Relaxed point defects in ScHf5N5 (C2/m)

Each is one defect in a periodic cell, named by the atoms that it adds and removes. Nearby atoms may have rearranged, and its site needn't be the most stable one. Unless it was free, the lattice is the bulk crystal's, which may come from another functional.

Zr in place of one Sc atom (Hf30N30Sc5Zr), relaxed in r2SCAN:
66
Lattice="-3.0054 6.8058 -6.031 -6.0108 0 -12.062 -10.0875 0 -0.0012" pbc="T T T"
Hf -15.075 4.535 -15.078
N -12.057 2.269 -14.062
Hf -7.043 2.275 -14.059
Hf -12.083 4.537 -14.055
N -7.015 4.539 -14.064
Hf -14.053 2.274 -13.058
Hf -9.017 4.539 -13.051
N -9.016 2.27 -13.048
N -14.056 4.54 -13.049
Sc -11.055 2.274 -12.063
N -6.011 2.293 -12.062
N -11.055 4.537 -12.063
Sc -6.011 4.534 -12.062
Hf -13.086 0 -11.076
N -8.07 0 -11.071
N -13.093 2.27 -11.077
Hf -8.056 2.274 -11.067
Hf -13.092 4.539 -11.074
N -8.054 4.54 -11.077
Hf -10.022 0 -10.071
Hf -15.066 2.275 -10.067
N -10.052 2.269 -10.063
N -15.094 4.539 -10.062
Hf -10.026 4.537 -10.07
N -15.079 0 -10.041
Hf -7.033 0 -9.041
Hf -12.069 2.271 -9.047
Hf -7.035 4.535 -9.047
N -9.056 0 -8.028
Hf -4.035 0 -8.027
Hf -9.077 2.269 -8.024
N -4.01 2.267 -8.033
N -9.051 4.537 -8.031
Hf -4.037 4.531 -8.028
Hf -11.053 0 -7.022
N -6.009 0 -7.015
N -11.05 2.265 -7.018
Hf -6.011 2.267 -7.02
Hf -11.048 4.532 -7.027
N -6.011 4.536 -7.017
Sc -8.049 0 -6.032
N -3.005 0 -6.031
N -8.049 2.269 -6.032
Sc -3.005 2.272 -6.031
Sc -8.049 4.532 -6.032
N -3.005 4.512 -6.031
N -10.09 0 -5.048
Hf -5.046 0 -5.041
Hf -10.087 2.267 -5.043
N -5.048 2.265 -5.046
N -10.088 4.536 -5.046
Hf -5.05 4.532 -5.036
Hf -12.064 0 -4.036
N -7.042 0 -4.035
N -12.088 2.267 -4.031
Hf -7.021 2.269 -4.039
Hf -12.061 4.531 -4.036
N -7.047 4.537 -4.032
Hf -9.066 0 -3.022
Hf -4.029 2.271 -3.016
Hf -6.076 0 -1.992
N -1.02 0 -2.022
N -8.028 0 -0.992
Hf -3.013 0 -0.988
N -5.044 0 -0.001
Zr 0 0 0

Zr in place of one Hf atom (Hf29N30Sc6Zr), relaxed in r2SCAN:
66
Lattice="-3.0054 6.8058 -6.031 -6.0108 0 -12.062 -10.0875 0 -0.0012" pbc="T T T"
Hf -15.076 4.538 -15.077
N -12.055 2.274 -14.062
Hf -7.036 2.273 -14.056
Hf -12.088 4.544 -14.051
N -7.01 4.542 -14.06
Hf -14.054 2.271 -13.054
N -9.011 2.273 -13.051
N -14.056 4.541 -13.046
Hf -9.007 4.543 -13.043
N -16.094 2.269 -12.064
Sc -11.051 2.273 -12.063
Sc -16.094 4.537 -12.06
N -11.051 4.542 -12.06
Hf -13.084 0.002 -11.078
N -8.06 0.002 -11.1
N -13.088 2.27 -11.079
Hf -8.052 2.267 -11.08
Hf -13.091 4.539 -11.069
N -8.047 4.536 -11.072
N -15.064 0.003 -10.074
Hf -10.02 0.003 -10.072
Hf -15.057 2.267 -10.072
N -10.048 2.269 -10.063
N -15.092 4.535 -10.062
Hf -10.021 4.536 -10.066
Zr -7.026 0.004 -9.045
Hf -12.07 2.273 -9.046
Hf -7.026 4.523 -9.045
N -9.076 0.003 -8.019
Hf -4.033 0.003 -8.02
Hf -9.083 2.266 -8.02
N -4.004 2.269 -8.028
N -9.049 4.535 -8.03
Hf -4.031 4.537 -8.025
Hf -11.056 0.002 -7.014
N -5.992 0.002 -6.991
N -11.051 2.269 -7.013
Hf -6.001 2.267 -7.011
Hf -11.048 4.539 -7.022
N -6.005 4.536 -7.018
Sc -8.046 0.002 -6.027
N -3.005 0.002 -6.023
Sc -13.089 2.273 -6.029
N -8.046 2.269 -6.028
N -13.089 4.541 -6.032
Sc -8.046 4.537 -6.032
N -10.088 0.002 -5.042
Hf -5.038 0.002 -5.03
Hf -10.086 2.271 -5.038
N -5.042 2.273 -5.04
N -10.084 4.54 -5.047
Hf -5.046 4.543 -5.048
Hf -12.06 0.001 -4.036
N -7.041 0.002 -4.026
N -12.086 2.274 -4.03
Hf -7.016 2.273 -4.035
Hf -12.052 4.544 -4.041
N -7.042 4.542 -4.031
Hf -9.064 0.001 -3.015
Hf -4.021 2.285 -3.014
Hf -6.068 0.001 -1.994
N -1 0.002 -2.002
N -8.041 0.002 -0.988
Hf -3.004 0.002 -1
Sc -10.083 0.002 -0.003
N -5.038 0.002 -0.006

Zr in place of one N atom (Hf30N29Sc6Zr), relaxed in r2SCAN:
66
Lattice="-3.0054 6.8058 -6.031 -6.0108 0 -12.062 -10.0875 0 -0.0012" pbc="T T T"
Hf -13.023 6.79 -16.081
Hf -15.077 4.551 -15.075
Hf -10.285 6.634 -14.693
Hf -7.016 2.28 -14.06
Hf -12.113 4.476 -14.023
N -7.002 4.511 -14.035
N -12.201 6.793 -13.96
Hf -7.097 6.8 -14.042
Hf -14.053 2.256 -13.04
N -8.979 2.261 -13.032
N -14.083 4.538 -13.032
Hf -9.004 4.507 -13.02
Hf -14.103 6.805 -13.025
N -9.034 6.787 -12.922
Sc -11.018 2.268 -12.056
Sc -6.012 4.537 -12.061
N -6.044 6.805 -12.052
N -16.067 2.24 -12.044
N -11.045 4.516 -12.018
Hf -13.041 0.003 -11.129
N -8.013 0.007 -11.059
N -12.99 2.307 -11.101
N -8.029 4.526 -11.06
Hf -13.055 4.566 -11.086
Hf -8.012 2.246 -11.026
Zr -5.758 0.326 -10.356
N -10.027 2.249 -10.052
Hf -9.996 4.514 -10.059
N -5.018 4.644 -10.058
Hf -14.859 2.531 -10.018
Hf -12.023 6.804 -9.112
Hf -12.033 2.245 -9.041
Hf -7.022 4.535 -9.035
N -14.058 2.294 -7.986
Hf -9.079 2.28 -8
N -9.011 4.537 -8.025
Hf -4.021 4.529 -8.023
Hf -11.006 4.504 -7.052
N -10.931 6.783 -7.123
N -11.059 2.256 -7.006
Hf -6.012 2.264 -7.038
N -5.974 4.546 -6.996
Sc -12.987 6.662 -6.499
N -13.058 4.462 -6.094
N -8.041 2.273 -6.009
Sc -3.006 2.275 -6.029
Sc -8.016 4.532 -6.022
Sc -8.073 0.001 -5.938
N -5.051 2.29 -5.052
N -10.045 4.523 -5.074
N -10.108 0.012 -5.036
Hf -5.034 0.001 -5.007
Hf -10.072 2.278 -5.049
Hf -4.986 4.593 -4.994
Hf -12.076 0.026 -4.053
Hf -12.019 4.489 -4.051
N -7.011 0.003 -4.013
N -12.076 2.266 -4.021
Hf -6.995 2.292 -4.034
N -7.045 4.531 -4.024
Hf -4.008 2.289 -3.022
N -11.142 0.009 -2.132
Hf -6.007 0.003 -2.018
N -6.025 2.252 -1.998
Hf -2.987 0.008 -0.975
N -4.996 0.002 -0.006

Ta in place of one Sc atom (Hf30N30Sc5Ta), relaxed in r2SCAN:
66
Lattice="-3.0054 6.8058 -6.031 -6.0108 0 -12.062 -10.0875 0 -0.0012" pbc="T T T"
Hf -15.074 4.537 -15.075
N -12.057 2.268 -14.062
Hf -7.036 2.264 -14.05
Hf -12.079 4.536 -14.058
N -7.017 4.535 -14.069
Hf -14.058 2.268 -13.06
Hf -9.015 4.539 -13.051
N -9.013 2.267 -13.047
N -14.055 4.538 -13.049
Sc -11.055 2.272 -12.063
N -6.011 2.26 -12.062
N -11.055 4.536 -12.063
Sc -6.011 4.524 -12.062
Hf -13.093 0 -11.081
N -8.029 0 -11.092
N -13.096 2.267 -11.078
Hf -8.051 2.268 -11.065
Hf -13.094 4.539 -11.074
N -8.054 4.538 -11.076
N -15.097 0 -10.071
Hf -10.003 0 -10.077
Hf -15.073 2.264 -10.075
N -10.053 2.268 -10.063
N -15.092 4.535 -10.057
Hf -10.031 4.536 -10.067
Hf -7.03 0 -9.051
Hf -7.035 4.537 -9.05
Hf -12.068 2.268 -9.044
N -9.052 0 -8.028
Hf -4.037 0 -8.036
Hf -9.073 2.269 -8.027
N -4.012 2.271 -8.038
N -9.051 4.538 -8.031
Hf -4.031 4.541 -8.019
Hf -11.055 0 -7.022
N -6.011 0 -7.018
N -11.05 2.268 -7.018
Hf -6.009 2.267 -7.02
Hf -11.053 4.538 -7.029
N -6.008 4.539 -7.016
Sc -8.049 0 -6.032
N -3.005 0 -6.031
N -8.049 2.27 -6.032
Sc -3.005 2.281 -6.031
Sc -8.049 4.534 -6.032
N -3.005 4.546 -6.031
N -10.088 0 -5.045
Hf -5.044 0 -5.042
Hf -10.089 2.267 -5.043
N -5.048 2.268 -5.045
N -10.091 4.539 -5.047
Hf -5.045 4.538 -5.034
Hf -12.061 0 -4.027
N -7.046 0 -4.035
N -12.087 2.271 -4.026
Hf -7.025 2.269 -4.036
Hf -12.067 4.541 -4.044
N -7.047 4.538 -4.032
Hf -9.069 0 -3.013
Hf -4.03 2.268 -3.019
Hf -6.096 0 -1.986
N -1.002 0 -1.992
N -8.069 0 -0.971
Hf -3.005 0 -0.982
N -5.044 0 -0.001
Ta 0 0 0

Ta in place of one Hf atom (Hf29N30Sc6Ta), relaxed in r2SCAN:
66
Lattice="-3.0054 6.8058 -6.031 -6.0108 0 -12.062 -10.0875 0 -0.0012" pbc="T T T"
Hf -15.075 4.53 -15.077
N -12.054 2.261 -14.06
Hf -7.045 2.269 -14.052
Hf -12.049 4.541 -14.064
N -7.017 4.544 -14.064
N -14.047 4.541 -13.053
Hf -9.025 4.539 -13.077
Hf -14.053 2.276 -13.049
N -9.005 2.265 -13.035
Sc -6.009 0.002 -12.05
Sc -11.047 2.269 -12.063
N -6.009 2.271 -12.058
N -11.049 4.539 -12.064
Sc -6.011 4.541 -12.059
N -11.057 0.002 -12.049
Hf -13.103 0.002 -11.064
N -13.099 2.269 -11.071
Hf -13.092 4.534 -11.074
N -8.053 4.545 -11.087
N -8.035 0.002 -11.044
Hf -8.033 2.271 -11.046
Hf -10.014 0.002 -10.065
N -5.021 0.002 -10.051
Hf -15.096 2.269 -10.059
N -10.041 2.266 -10.058
N -15.091 4.549 -10.063
Hf -10.013 4.541 -10.07
Ta -7.026 0.002 -9.045
Hf -12.07 2.28 -9.046
Hf -7.026 4.563 -9.045
N -9.031 0.002 -8.04
Hf -4.038 0.002 -8.026
Hf -9.044 2.269 -8.033
N -4.012 2.266 -8.033
N -9.049 4.549 -8.029
Hf -4.039 4.541 -8.021
Hf -11.037 0.002 -7.029
N -6.018 0.002 -7.047
N -11.041 2.269 -7.021
Hf -6.02 2.271 -7.045
Hf -11.048 4.534 -7.018
N -6 4.545 -7.004
N -13.083 0.002 -6.043
Sc -8.044 0.002 -6.041
N -8.044 2.271 -6.033
Sc -3.005 2.269 -6.028
Sc -8.042 4.541 -6.032
N -3.003 4.539 -6.027
Hf -5.053 0.002 -5.064
N -5.047 2.265 -5.056
N -10.082 0.002 -5.048
Hf -10.087 2.276 -5.043
N -10.093 4.541 -5.039
Hf -5.027 4.539 -5.014
Hf -12.056 0.002 -4.039
N -7.048 0.002 -4.036
N -12.086 2.261 -4.032
Hf -7.008 2.269 -4.039
Hf -12.091 4.541 -4.028
N -7.035 4.544 -4.027
Hf -9.065 0.002 -3.015
Hf -4.021 2.247 -3.014
Hf -6.073 0.002 -1.991
N -0.994 0.002 -1.993
N -8.047 0.002 -0.982
Hf -2.989 0.002 -0.965

Ta in place of one N atom (Hf30N29Sc6Ta), relaxed in r2SCAN:
66
Lattice="-3.0054 6.8058 -6.031 -6.0108 0 -12.062 -10.0875 0 -0.0012" pbc="T T T"
Hf -13.019 6.792 -16.078
Hf -15.078 4.538 -15.072
Hf -10.284 6.666 -14.691
N -12.028 2.252 -14.056
Hf -7.015 2.274 -14.059
Hf -12.116 4.478 -14.022
N -7.015 4.513 -14.04
N -12.218 6.802 -13.963
Hf -14.052 2.263 -13.053
N -8.97 2.259 -13.021
N -14.088 4.541 -13.032
Hf -9.004 4.499 -13.008
Hf -14.117 6.805 -13.03
N -9.037 6.792 -12.93
N -11.007 0.005 -12.061
Sc -11.012 2.266 -12.052
Sc -6.012 4.538 -12.06
N -16.054 2.226 -12.042
N -11.047 4.517 -12.019
Hf -13.068 0.008 -11.125
N -13 2.312 -11.099
N -8.028 4.519 -11.061
Hf -13.061 4.571 -11.089
N -7.962 0.005 -11.034
Hf -7.977 2.228 -11.01
Ta -5.69 0.24 -10.347
N -10.021 2.251 -10.053
Hf -9.994 4.518 -10.058
N -5.025 4.65 -10.069
Hf -14.865 2.508 -10.01
Hf -12.027 6.804 -9.117
Hf -12.022 2.266 -9.041
Hf -7.019 4.542 -9.038
Hf -4.129 0 -8.051
Hf -9.08 2.289 -7.997
N -3.986 2.29 -7.991
N -9.007 4.544 -8.022
Hf -4.024 4.537 -8.029
Hf -11.008 4.504 -7.061
N -10.928 6.787 -7.126
N -11.066 2.255 -7.009
Hf -6.016 2.283 -7.012
N -5.974 4.55 -6.989
Sc -12.985 6.665 -6.506
N -13.061 4.454 -6.103
N -3.048 -0.001 -6.031
N -8.045 2.279 -6.002
Sc -3.009 2.269 -6.032
Sc -8.016 4.541 -6.019
Sc -8.079 0.004 -5.939
Hf -10.078 2.277 -5.055
N -10.047 4.525 -5.073
N -10.118 0.014 -5.042
Hf -5.033 0.003 -5.009
N -5.05 2.295 -5.047
Hf -4.982 4.592 -4.994
Hf -12.083 0.024 -4.055
Hf -12.017 4.485 -4.057
N -7.014 0.004 -4.014
N -12.081 2.257 -4.021
Hf -6.999 2.292 -4.029
N -7.044 4.535 -4.022
Hf -4.008 2.287 -3.021
N -11.148 0.015 -2.141
Hf -6.001 0.003 -2.02
Hf -2.972 0.009 -0.964
